Relaxed crystal structures

Sr2ZnP2 (Cmc21), relaxed in HSEsol:
{"group": "Cmc2_1", "cell": {"a": 4.178, "b": 15.935, "c": 7.381}, "sites": [["Sr", "4a", 0, 0.0355, 0], ["Sr", "4a", 0, 0.2062, 0.3304], ["Zn", "4a", 0, 0.407, 0.1443], ["P", "4a", 0, 0.1654, 0.721], ["P", "4a", 0, 0.4396, 0.7986]]}

Sr16Zn7SnP16 (P1), relaxed in HSEsol:
{"group": "P1", "cell": {"a": 10.584, "b": 11.368, "c": 11.373, "alpha": 78.12, "beta": 59.58, "gamma": 59.63}, "sites": [["Sr", "1a", 0.4822, 0.7228, 0.7239], ["Sr", "1a", 0.5002, 0.0177, 0.5152], ["Sr", "1a", 0.3988, 0.4435, 0.7413], ["Sr", "1a", 0.5962, 0.9884, 0.8024], ["Sr", "1a", 0.474, 0.2142, 0.2166], ["Sr", "1a", 0.5108, 0.5116, 0.0158], ["Sr", "1a", 0.3912, 0.9141, 0.2494], ["Sr", "1a", 0.6022, 0.4844, 0.3038], ["Sr", "1a", 0.9807, 0.4622, 0.4643], ["Sr", "1a", 0.0083, 0.7622, 0.2667], ["Sr", "1a", 0.8958, 0.169, 0.4995], ["Sr", "1a", 0.0955, 0.735, 0.5584], ["Sr", "1a", 0.9824, 0.9717, 0.973], ["Sr", "1a", 0.0182, 0.2587, 0.7561], ["Sr", "1a", 0.8861, 0.696, -0.0009], ["Sr", "1a", 0.0958, 0.2396, 0.0527], ["Sn", "1a", 0.2938, 0.3666, 0.5213], ["Zn", "1a", 0.6908, 0.2226, 0.842], ["Zn", "1a", 0.3012, 0.8922, 0.0118], ["Zn", "1a", 0.6869, 0.7229, 0.3464], ["Zn", "1a", 0.8004, 0.1408, 0.2594], ["Zn", "1a", 0.185, 0.9611, 0.5867], ["Zn", "1a", 0.8015, 0.6392, 0.7608], ["Zn", "1a", 0.1865, 0.4761, 0.0814], ["P", "1a", 0.4114, 0.2546, 0.9801], ["P", "1a", 0.5912, 0.2474, 0.4881], ["P", "1a", 0.2813, 0.0221, 0.8215], ["P", "1a", 0.716, 0.4146, 0.7159], ["P", "1a", 0.4164, 0.7372, 0.4936], ["P", "1a", 0.5788, 0.7457, 0.9831], ["P", "1a", 0.2836, 0.5235, 0.3248], ["P", "1a", 0.7066, 0.9163, 0.2198], ["P", "1a", 0.908, -0.0058, 0.7455], ["P", "1a", 0.0748, -0.0039, 0.2331], ["P", "1a", 0.7825, 0.7656, 0.5682], ["P", "1a", 0.2044, 0.1413, 0.4535], ["P", "1a", 0.9132, 0.5032, 0.2313], ["P", "1a", 0.0719, 0.508, 0.7519], ["P", "1a", 0.7762, 0.2683, 0.0701], ["P", "1a", 0.2117, 0.6686, 0.9669]]}

Sr2ZnP2 (Cmc21), no spin, relaxed in HSEsol:
{"group": "Cmc2_1", "cell": {"a": 4.178, "b": 15.924, "c": 7.382}, "sites": [["Sr", "4a", 0, 0.0356, 0], ["Sr", "4a", 0, 0.2063, 0.3303], ["Zn", "4a", 0, 0.4071, 0.1447], ["P", "4a", 0, 0.1653, 0.7208], ["P", "4a", 0, 0.4396, 0.7988]]}

Sr16BeZn7P16 (P1), relaxed in HSEsol:
{"group": "P1", "cell": {"a": 10.18, "b": 11.154, "c": 11.037, "alpha": 82.8, "beta": 62.77, "gamma": 62.34}, "sites": [["Sr", "1a", 0.4822, 0.7228, 0.7239], ["Sr", "1a", 0.5078, 0.03, 0.5283], ["Sr", "1a", 0.4001, 0.43, 0.7583], ["Sr", "1a", 0.6005, 0.9879, 0.8213], ["Sr", "1a", 0.473, 0.227, 0.2346], ["Sr", "1a", 0.5148, 0.5244, 0.0287], ["Sr", "1a", 0.3966, 0.9277, 0.2597], ["Sr", "1a", 0.6081, 0.4919, 0.3157], ["Sr", "1a", 0.993, 0.4672, 0.4738], ["Sr", "1a", 0.0185, 0.7712, 0.2757], ["Sr", "1a", 0.8887, 0.1808, 0.5119], ["Sr", "1a", 0.0998, 0.7451, 0.5687], ["Sr", "1a", 0.9816, 0.9728, 0.9745], ["Sr", "1a", 0.0243, 0.2732, 0.7712], ["Sr", "1a", 0.898, 0.6809, 0.0055], ["Sr", "1a", 0.102, 0.236, 0.0725], ["Be", "1a", 0.3071, 0.4125, 0.5113], ["Zn", "1a", 0.7041, 0.2323, 0.8785], ["Zn", "1a", 0.2971, 0.8766, 0.0172], ["Zn", "1a", 0.7016, 0.7346, 0.3781], ["Zn", "1a", 0.7924, 0.1255, 0.2664], ["Zn", "1a", 0.1969, 0.9808, 0.6165], ["Zn", "1a", 0.8004, 0.6236, 0.7623], ["Zn", "1a", 0.1991, 0.4821, 0.1101], ["P", "1a", 0.4173, 0.2634, 0.9891], ["P", "1a", 0.5644, 0.2714, 0.4844], ["P", "1a", 0.2798, 0.0195, 0.8238], ["P", "1a", 0.7207, 0.4288, 0.7286], ["P", "1a", 0.4182, 0.7612, 0.4874], ["P", "1a", 0.5845, 0.7573, 0.9847], ["P", "1a", 0.2849, 0.5223, 0.3326], ["P", "1a", 0.7175, 0.93, 0.2292], ["P", "1a", 0.9116, 0.0132, 0.7404], ["P", "1a", 0.0779, 0.0089, 0.2381], ["P", "1a", 0.7788, 0.7705, 0.5687], ["P", "1a", 0.2109, 0.1672, 0.4748], ["P", "1a", 0.9193, 0.5151, 0.2369], ["P", "1a", 0.0956, 0.5071, 0.72], ["P", "1a", 0.7795, 0.27, 0.0689], ["P", "1a", 0.2187, 0.6772, 0.9767]]}

Sr16Zn7PbP16 (P1), relaxed in HSEsol:
{"group": "P1", "cell": {"a": 10.558, "b": 11.328, "c": 11.391, "alpha": 78.77, "beta": 59.98, "gamma": 60.23}, "sites": [["Sr", "1a", 0.4822, 0.7228, 0.7239], ["Sr", "1a", 0.5083, 0.0123, 0.5144], ["Sr", "1a", 0.3972, 0.4412, 0.7428], ["Sr", "1a", 0.5973, 0.989, 0.8027], ["Sr", "1a", 0.4792, 0.2134, 0.211], ["Sr", "1a", 0.5115, 0.5135, 0.0152], ["Sr", "1a", 0.3909, 0.9144, 0.25], ["Sr", "1a", 0.6017, 0.4823, 0.3063], ["Sr", "1a", 0.9755, 0.4671, 0.4642], ["Sr", "1a", 0.0097, 0.7642, 0.2662], ["Sr", "1a", 0.901, 0.1675, 0.4985], ["Sr", "1a", 0.0965, 0.7326, 0.5612], ["Sr", "1a", 0.983, 0.9717, 0.9729], ["Sr", "1a", 0.0115, 0.2599, 0.7621], ["Sr", "1a", 0.8841, 0.6954, 0.002], ["Sr", "1a", 0.0965, 0.2408, 0.052], ["Pb", "1a", 0.2916, 0.3566, 0.522], ["Zn", "1a", 0.69, 0.2246, 0.8399], ["Zn", "1a", 0.3012, 0.8931, 0.0097], ["Zn", "1a", 0.6881, 0.7235, 0.3446], ["Zn", "1a", 0.8027, 0.1406, 0.2593], ["Zn", "1a", 0.1881, 0.9638, 0.589], ["Zn", "1a", 0.8003, 0.6403, 0.7625], ["Zn", "1a", 0.1872, 0.4783, 0.0832], ["P", "1a", 0.4114, 0.2564, 0.9788], ["P", "1a", 0.6003, 0.2438, 0.4863], ["P", "1a", 0.2814, 0.0229, 0.819], ["P", "1a", 0.7154, 0.4163, 0.7155], ["P", "1a", 0.4169, 0.7401, 0.4922], ["P", "1a", 0.5766, 0.75, 0.9821], ["P", "1a", 0.2827, 0.5245, 0.3202], ["P", "1a", 0.708, 0.9172, 0.2196], ["P", "1a", 0.9101, -0.0029, 0.7438], ["P", "1a", 0.0779, -0.0016, 0.2295], ["P", "1a", 0.7833, 0.7663, 0.569], ["P", "1a", 0.2084, 0.1445, 0.4545], ["P", "1a", 0.9132, 0.5045, 0.2307], ["P", "1a", 0.0648, 0.5118, 0.7582], ["P", "1a", 0.777, 0.2688, 0.0708], ["P", "1a", 0.2122, 0.6701, 0.9666]]}

Sr16HgZn7P16 (P1), relaxed in HSEsol:
{"group": "P1", "cell": {"a": 10.17, "b": 11.059, "c": 11.112, "alpha": 83.62, "beta": 63.17, "gamma": 63.37}, "sites": [["Sr", "1a", 0.4822, 0.7228, 0.7239], ["Sr", "1a", 0.5178, 0.0251, 0.5256], ["Sr", "1a", 0.3969, 0.4306, 0.7604], ["Sr", "1a", 0.6023, 0.9897, 0.8181], ["Sr", "1a", 0.4808, 0.2221, 0.2209], ["Sr", "1a", 0.5188, 0.5258, 0.0246], ["Sr", "1a", 0.3965, 0.9249, 0.2609], ["Sr", "1a", 0.604, 0.4859, 0.3199], ["Sr", "1a", 0.9815, 0.4721, 0.4713], ["Sr", "1a", 0.0156, 0.7777, 0.2765], ["Sr", "1a", 0.9023, 0.1746, 0.5107], ["Sr", "1a", 0.1015, 0.7367, 0.5718], ["Sr", "1a", 0.9823, 0.9729, 0.9738], ["Sr", "1a", 0.0168, 0.2751, 0.7759], ["Sr", "1a", 0.8912, 0.6839, 0.0148], ["Sr", "1a", 0.1023, 0.2404, 0.0678], ["Hg", "1a", 0.298, 0.372, 0.521], ["Zn", "1a", 0.703, 0.2316, 0.8768], ["Zn", "1a", 0.296, 0.8716, 0.0169], ["Zn", "1a", 0.7027, 0.7309, 0.3787], ["Zn", "1a", 0.7979, 0.121, 0.2658], ["Zn", "1a", 0.2039, 0.9791, 0.6297], ["Zn", "1a", 0.7941, 0.6218, 0.7682], ["Zn", "1a", 0.2027, 0.4842, 0.1257], ["P", "1a", 0.4166, 0.2658, 0.9852], ["P", "1a", 0.598, 0.2555, 0.4855], ["P", "1a", 0.2797, 0.0204, 0.8182], ["P", "1a", 0.7207, 0.429, 0.7283], ["P", "1a", 0.4173, 0.7615, 0.4881], ["P", "1a", 0.5807, 0.7644, 0.9836], ["P", "1a", 0.2795, 0.5254, 0.3132], ["P", "1a", 0.7178, 0.9304, 0.23], ["P", "1a", 0.9171, 0.0126, 0.7384], ["P", "1a", 0.0837, 0.0132, 0.2319], ["P", "1a", 0.7803, 0.7691, 0.5692], ["P", "1a", 0.2188, 0.1731, 0.4779], ["P", "1a", 0.9166, 0.5151, 0.2361], ["P", "1a", 0.0714, 0.5183, 0.749], ["P", "1a", 0.7788, 0.2699, 0.0698], ["P", "1a", 0.2192, 0.6804, 0.9791]]}

Sr16CaZn7P16 (P1), relaxed in HSEsol:
{"group": "P1", "cell": {"a": 10.234, "b": 11.081, "c": 11.194, "alpha": 83.45, "beta": 63.06, "gamma": 63.51}, "sites": [["Sr", "1a", 0.4822, 0.7228, 0.7239], ["Sr", "1a", 0.5248, 0.0169, 0.5232], ["Sr", "1a", 0.3981, 0.4325, 0.7648], ["Sr", "1a", 0.6007, 0.989, 0.8173], ["Sr", "1a", 0.4871, 0.2145, 0.2129], ["Sr", "1a", 0.5172, 0.5253, 0.0245], ["Sr", "1a", 0.3942, 0.9208, 0.2625], ["Sr", "1a", 0.6122, 0.482, 0.3157], ["Sr", "1a", 0.9717, 0.4726, 0.471], ["Sr", "1a", 0.0166, 0.775, 0.274], ["Sr", "1a", 0.9096, 0.1658, 0.5087], ["Sr", "1a", 0.0946, 0.7401, 0.576], ["Sr", "1a", 0.9837, 0.9717, 0.9745], ["Sr", "1a", 0.0096, 0.2727, 0.78], ["Sr", "1a", 0.8873, 0.6858, 0.0157], ["Sr", "1a", 0.1035, 0.2388, 0.0653], ["Ca", "1a", 0.2973, 0.3673, 0.5189], ["Zn", "1a", 0.7003, 0.2306, 0.8741], ["Zn", "1a", 0.2965, 0.8698, 0.0157], ["Zn", "1a", 0.7021, 0.7286, 0.374], ["Zn", "1a", 0.8007, 0.1204, 0.2663], ["Zn", "1a", 0.2045, 0.9778, 0.6267], ["Zn", "1a", 0.7927, 0.6216, 0.7709], ["Zn", "1a", 0.2039, 0.4843, 0.1257], ["P", "1a", 0.416, 0.2645, 0.9844], ["P", "1a", 0.6082, 0.25, 0.4837], ["P", "1a", 0.28, 0.0199, 0.8157], ["P", "1a", 0.7192, 0.4274, 0.7294], ["P", "1a", 0.4175, 0.7564, 0.4887], ["P", "1a", 0.5774, 0.7648, 0.9838], ["P", "1a", 0.277, 0.52, 0.3084], ["P", "1a", 0.7183, 0.9273, 0.2298], ["P", "1a", 0.916, 0.0111, 0.7417], ["P", "1a", 0.0862, 0.0101, 0.2282], ["P", "1a", 0.7811, 0.7667, 0.5692], ["P", "1a", 0.2202, 0.1667, 0.4778], ["P", "1a", 0.9183, 0.514, 0.2335], ["P", "1a", 0.0638, 0.5203, 0.755], ["P", "1a", 0.7787, 0.2681, 0.0704], ["P", "1a", 0.2195, 0.6802, 0.9768]]}

Sr16CdZn7P16 (P1), relaxed in HSEsol:
{"group": "P1", "cell": {"a": 10.169, "b": 11.059, "c": 11.114, "alpha": 83.65, "beta": 63.19, "gamma": 63.4}, "sites": [["Sr", "1a", 0.4822, 0.7228, 0.7239], ["Sr", "1a", 0.5191, 0.0239, 0.5255], ["Sr", "1a", 0.3971, 0.4306, 0.7609], ["Sr", "1a", 0.6024, 0.9893, 0.8182], ["Sr", "1a", 0.4826, 0.2206, 0.2192], ["Sr", "1a", 0.5181, 0.5258, 0.0253], ["Sr", "1a", 0.3963, 0.9254, 0.2611], ["Sr", "1a", 0.6047, 0.4858, 0.3194], ["Sr", "1a", 0.9792, 0.4726, 0.4714], ["Sr", "1a", 0.0165, 0.7767, 0.2762], ["Sr", "1a", 0.9023, 0.1744, 0.5105], ["Sr", "1a", 0.1009, 0.7373, 0.5719], ["Sr", "1a", 0.9826, 0.9726, 0.9738], ["Sr", "1a", 0.0157, 0.2751, 0.777], ["Sr", "1a", 0.892, 0.6833, 0.0139], ["Sr", "1a", 0.1026, 0.2396, 0.0678], ["Cd", "1a", 0.2969, 0.3698, 0.5192], ["Zn", "1a", 0.7027, 0.2317, 0.8764], ["Zn", "1a", 0.2961, 0.871, 0.017], ["Zn", "1a", 0.7027, 0.7309, 0.3776], ["Zn", "1a", 0.7977, 0.1206, 0.2667], ["Zn", "1a", 0.2039, 0.9798, 0.629], ["Zn", "1a", 0.7946, 0.6209, 0.7686], ["Zn", "1a", 0.2029, 0.4837, 0.1258], ["P", "1a", 0.4166, 0.2654, 0.9851], ["P", "1a", 0.5964, 0.2563, 0.4854], ["P", "1a", 0.2799, 0.0203, 0.818], ["P", "1a", 0.7203, 0.429, 0.7287], ["P", "1a", 0.4172, 0.7616, 0.4879], ["P", "1a", 0.5806, 0.7642, 0.9837], ["P", "1a", 0.2794, 0.5233, 0.314], ["P", "1a", 0.7185, 0.9298, 0.2297], ["P", "1a", 0.9172, 0.0129, 0.7384], ["P", "1a", 0.0838, 0.0128, 0.232], ["P", "1a", 0.7805, 0.769, 0.5691], ["P", "1a", 0.2193, 0.1742, 0.4782], ["P", "1a", 0.9168, 0.5149, 0.2356], ["P", "1a", 0.0728, 0.5176, 0.7471], ["P", "1a", 0.779, 0.2696, 0.0698], ["P", "1a", 0.2194, 0.6802, 0.9789]]}

Sr16MgZn7P16 (P1), relaxed in HSEsol:
{"group": "P1", "cell": {"a": 10.164, "b": 11.065, "c": 11.105, "alpha": 83.71, "beta": 63.25, "gamma": 63.4}, "sites": [["Sr", "1a", 0.4822, 0.7228, 0.7239], ["Sr", "1a", 0.5207, 0.0226, 0.5258], ["Sr", "1a", 0.3975, 0.4305, 0.7625], ["Sr", "1a", 0.6026, 0.9888, 0.8194], ["Sr", "1a", 0.4849, 0.2192, 0.2189], ["Sr", "1a", 0.5175, 0.5259, 0.0265], ["Sr", "1a", 0.3962, 0.9269, 0.2616], ["Sr", "1a", 0.6057, 0.4865, 0.3189], ["Sr", "1a", 0.9775, 0.473, 0.4728], ["Sr", "1a", 0.0179, 0.7755, 0.2761], ["Sr", "1a", 0.9015, 0.1751, 0.5103], ["Sr", "1a", 0.1008, 0.7389, 0.5719], ["Sr", "1a", 0.9831, 0.9722, 0.9739], ["Sr", "1a", 0.0149, 0.2751, 0.7786], ["Sr", "1a", 0.894, 0.6816, 0.0125], ["Sr", "1a", 0.1035, 0.2386, 0.0689], ["Mg", "1a", 0.2967, 0.3693, 0.5182], ["Zn", "1a", 0.7027, 0.2318, 0.8769], ["Zn", "1a", 0.2967, 0.8709, 0.0171], ["Zn", "1a", 0.7034, 0.7311, 0.3767], ["Zn", "1a", 0.7981, 0.1206, 0.2674], ["Zn", "1a", 0.2041, 0.9813, 0.6277], ["Zn", "1a", 0.7953, 0.6213, 0.7689], ["Zn", "1a", 0.2039, 0.4827, 0.1277], ["P", "1a", 0.4172, 0.2648, 0.9858], ["P", "1a", 0.5921, 0.2583, 0.4848], ["P", "1a", 0.2804, 0.0202, 0.8188], ["P", "1a", 0.7197, 0.4292, 0.7297], ["P", "1a", 0.4176, 0.7625, 0.4873], ["P", "1a", 0.5812, 0.7636, 0.9847], ["P", "1a", 0.2793, 0.5198, 0.3167], ["P", "1a", 0.7198, 0.929, 0.2296], ["P", "1a", 0.9174, 0.0137, 0.7382], ["P", "1a", 0.0842, 0.012, 0.2329], ["P", "1a", 0.7807, 0.769, 0.5697], ["P", "1a", 0.2202, 0.1765, 0.4795], ["P", "1a", 0.9177, 0.5146, 0.2356], ["P", "1a", 0.0763, 0.5157, 0.7423], ["P", "1a", 0.7797, 0.2695, 0.0702], ["P", "1a", 0.2198, 0.6798, 0.9789]]}

Sr16BeZn7P16 (P1), relaxed in r2SCAN:
{"group": "P1", "cell": {"a": 10.52, "b": 11.45, "c": 11.359, "alpha": 79.93, "beta": 60.57, "gamma": 60.25}, "sites": [["Sr", "1a", 0.4822, 0.7228, 0.7239], ["Sr", "1a", 0.5061, 0.0199, 0.5187], ["Sr", "1a", 0.3938, 0.4323, 0.7477], ["Sr", "1a", 0.5978, 0.9903, 0.8114], ["Sr", "1a", 0.4771, 0.2251, 0.2299], ["Sr", "1a", 0.5084, 0.5164, 0.0196], ["Sr", "1a", 0.3928, 0.9313, 0.2497], ["Sr", "1a", 0.6006, 0.4943, 0.3069], ["Sr", "1a", 0.9859, 0.4705, 0.4751], ["Sr", "1a", 0.0113, 0.7644, 0.2676], ["Sr", "1a", 0.8863, 0.1829, 0.5015], ["Sr", "1a", 0.0982, 0.7449, 0.5574], ["Sr", "1a", 0.9799, 0.9738, 0.9749], ["Sr", "1a", 0.0138, 0.2672, 0.7657], ["Sr", "1a", 0.8948, 0.6814, -0.0037], ["Sr", "1a", 0.0987, 0.239, 0.0624], ["Be", "1a", 0.3065, 0.4176, 0.5065], ["Zn", "1a", 0.6894, 0.2295, 0.8432], ["Zn", "1a", 0.3022, 0.8993, 0.0128], ["Zn", "1a", 0.689, 0.7308, 0.342], ["Zn", "1a", 0.7976, 0.1536, 0.2628], ["Zn", "1a", 0.1861, 0.9786, 0.5892], ["Zn", "1a", 0.8075, 0.6498, 0.7578], ["Zn", "1a", 0.1878, 0.4785, 0.0861], ["P", "1a", 0.4134, 0.2572, 0.989], ["P", "1a", 0.56, 0.2644, 0.4825], ["P", "1a", 0.281, 0.0239, 0.8251], ["P", "1a", 0.7105, 0.4172, 0.7173], ["P", "1a", 0.4142, 0.7569, 0.4878], ["P", "1a", 0.5802, 0.7498, 0.9832], ["P", "1a", 0.2837, 0.5221, 0.3332], ["P", "1a", 0.71, 0.9179, 0.2163], ["P", "1a", 0.9112, 0.0066, 0.7392], ["P", "1a", 0.074, 0.002, 0.2364], ["P", "1a", 0.78, 0.7754, 0.5716], ["P", "1a", 0.2058, 0.1637, 0.4649], ["P", "1a", 0.915, 0.5077, 0.2375], ["P", "1a", 0.0913, 0.4997, 0.7172], ["P", "1a", 0.7811, 0.2748, 0.0714], ["P", "1a", 0.2101, 0.6671, 0.9659]]}
